Relaxed structures: Bi2O2BrI

Sheets with different numbers of (001) layers were taken from layered Bi2O2BrI, stacked as in the bulk. Each sheet stands free in vacuum, and its atoms and in-plane lattice relaxed.

Bi2O2BrI (P4mm), relaxed in r2SCAN+D3(BJ):
{"group": "P4mm", "cell": {"a": 3.953, "c": 8.77}, "sites": [["Bi", "1a", 0, 0, 0.9899], ["Bi", "1b", 0.5, 0.5, 0.2711], ["Br", "1b", 0.5, 0.5, 0.8126], ["I", "1a", 0, 0, 0.482], ["O", "2c", 0, 0.5, 0.1302]]}

Bi2O2BrI (P4mm), relaxed in rVV10:
{"group": "P4mm", "cell": {"a": 4.018, "c": 8.772}, "sites": [["Bi", "1a", 0, 0, 0.9868], ["Bi", "1b", 0.5, 0.5, 0.274], ["Br", "1b", 0.5, 0.5, 0.8064], ["I", "1a", 0, 0, 0.4884], ["O", "2c", 0, 0.5, 0.1301]]}

A sheet of Bi2O2BrI (P4mm), 1 layer, relaxed in r2SCAN+D3(BJ):
6
Lattice="3.9439 0 0 0 3.9439 0 0 0 18.983" pbc="T T F"
I 0 0 6.525
Bi 1.972 1.972 8.405
O 1.972 0 9.642
O 0 1.972 9.642
Bi 0 0 10.88
Br 1.972 1.972 12.456

A sheet of Bi2O2BrI (P4mm), 1 layer, relaxed in rVV10:
6
Lattice="4.0019 0 0 0 4.0019 0 0 0 18.983" pbc="T T F"
I 0 0 6.462
Bi 2.001 2.001 8.378
O 2.001 0 9.642
O 0 2.001 9.642
Bi 0 0 10.909
Br 2.001 2.001 12.517

A sheet of Bi2O2BrI (P4mm), 2 layers, relaxed in r2SCAN+D3(BJ):
12
Lattice="3.9477 0 0 0 3.9477 0 0 0 27.7556" pbc="T T F"
I 0 0 6.511
Bi 1.974 1.974 8.39
O 1.974 0 9.624
O 0 1.974 9.624
Bi 0 0 10.86
Br 1.974 1.974 12.414
I 0 0 15.336
Bi 1.974 1.974 17.197
O 1.974 0 18.433
O 0 1.974 18.433
Bi 0 0 19.668
Br 1.974 1.974 21.244

A sheet of Bi2O2BrI (P4mm), 2 layers, relaxed in rVV10:
12
Lattice="4.0099 0 0 0 4.0099 0 0 0 27.7556" pbc="T T F"
I 0 0 6.463
Bi 2.005 2.005 8.372
O 2.005 0 9.633
O 0 2.005 9.633
Bi 0 0 10.897
Br 2.005 2.005 12.476
I 0 0 15.272
Bi 2.005 2.005 17.162
O 2.005 0 18.424
O 0 2.005 18.424
Bi 0 0 19.688
Br 2.005 2.005 21.29
